Relaxed surfaces of Cu (Fm-3m)

Miller indices refer to the conventional cell with roughly a = 3.5 Å. A slab's termination, or an adsorbate's site, needn't be the most stable one. Unless it was free, the lattice is the bulk crystal's, which may come from another functional.

A (111) slab (Cu4), relaxed in r2SCAN+rVV10:
4
Lattice="2.5183 0 0 -1.2591 2.1809 0 0 0 20.3085" pbc="T T F"
Cu 0 0 7.101
Cu 0 1.454 9.129
Cu 1.259 0.727 11.18
Cu 0 0 13.208

A (111) slab with H added as an adsorbate (Cu16H), relaxed in r2SCAN+rVV10 with the first 8 atoms held:
17
Lattice="5.0365 0 0 -2.5183 4.3618 0 0 0 20.3085" pbc="T T F"
Cu 0 0 5.851
Cu 2.518 0 5.851
Cu -1.259 2.181 5.851
Cu 1.259 2.181 5.851
Cu 0 1.454 7.879
Cu 2.518 1.454 7.879
Cu -1.259 3.635 7.879
Cu 1.259 3.635 7.879
Cu 1.259 0.727 9.892
Cu 3.778 0.727 9.892
Cu 0 2.907 9.892
Cu 2.518 2.908 9.977
Cu 2.518 0 11.887
Cu 0 0.005 11.981
Cu -1.255 2.178 11.981
Cu 1.255 2.178 11.981
H 0 1.454 12.923

A (111) slab with H added as an adsorbate (Cu16H), relaxed in r2SCAN+rVV10 with the first 8 atoms held:
17
Lattice="5.0365 0 0 -2.5183 4.3618 0 0 0 20.3085" pbc="T T F"
Cu 0 0 5.851
Cu 2.518 0 5.851
Cu -1.259 2.181 5.851
Cu 1.259 2.181 5.851
Cu 0 1.454 7.879
Cu 2.518 1.454 7.879
Cu -1.259 3.635 7.879
Cu 1.259 3.635 7.879
Cu 1.259 0.723 9.928
Cu 3.777 0.727 9.865
Cu -0.003 2.91 9.928
Cu 2.522 2.91 9.928
Cu 1.259 2.181 11.926
Cu 2.525 0.004 11.97
Cu 5.03 0.004 11.97
Cu 3.777 2.174 11.97
H 3.777 0.727 12.921

A (111) slab with H added as an adsorbate (Cu16H), relaxed in r2SCAN+rVV10 with the first 8 atoms held:
17
Lattice="5.0365 0 0 -2.5183 4.3618 0 0 0 20.3085" pbc="T T F"
Cu 0 0 5.851
Cu 2.518 0 5.851
Cu -1.259 2.181 5.851
Cu 1.259 2.181 5.851
Cu 0 1.454 7.879
Cu 2.518 1.454 7.879
Cu -1.259 3.635 7.879
Cu 1.259 3.635 7.879
Cu 1.259 0.727 9.912
Cu 3.778 0.727 9.912
Cu 0 2.908 9.925
Cu 2.518 2.908 9.912
Cu 2.518 0 11.948
Cu -1.259 2.181 11.948
Cu 1.259 2.181 11.948
Cu 0 0 11.959
H 0 0 13.464

A (111) slab with Cl added as an adsorbate (ClCu16), relaxed in r2SCAN+rVV10 with the first 8 atoms held:
17
Lattice="5.0365 0 0 -2.5183 4.3618 0 0 0 20.3085" pbc="T T F"
Cu 0 0 5.851
Cu 2.518 0 5.851
Cu -1.259 2.181 5.851
Cu 1.259 2.181 5.851
Cu 0 1.454 7.879
Cu 2.518 1.454 7.879
Cu -1.259 3.635 7.879
Cu 1.259 3.635 7.879
Cu 1.268 0.732 9.926
Cu 3.769 0.732 9.926
Cu 0 2.908 9.898
Cu 2.518 2.898 9.926
Cu 0 0 11.884
Cu 2.518 0.015 11.967
Cu 1.273 2.173 11.967
Cu 3.764 2.173 11.967
Cl 0 2.908 13.827

A (111) slab with Cl added as an adsorbate (ClCu16), relaxed in r2SCAN+rVV10 with the first 8 atoms held:
17
Lattice="5.0365 0 0 -2.5183 4.3618 0 0 0 20.3085" pbc="T T F"
Cu 0 0 5.851
Cu 2.518 0 5.851
Cu -1.259 2.181 5.851
Cu 1.259 2.181 5.851
Cu 0 1.454 7.879
Cu 2.518 1.454 7.879
Cu -1.259 3.635 7.879
Cu 1.259 3.635 7.879
Cu 1.256 0.725 9.917
Cu 3.78 0.725 9.917
Cu 0 2.908 9.919
Cu 2.518 2.911 9.917
Cu 2.518 0 11.935
Cu -1.259 2.181 11.935
Cu 1.259 2.181 11.935
Cu 0 0 11.961
Cl 0 0 14.115
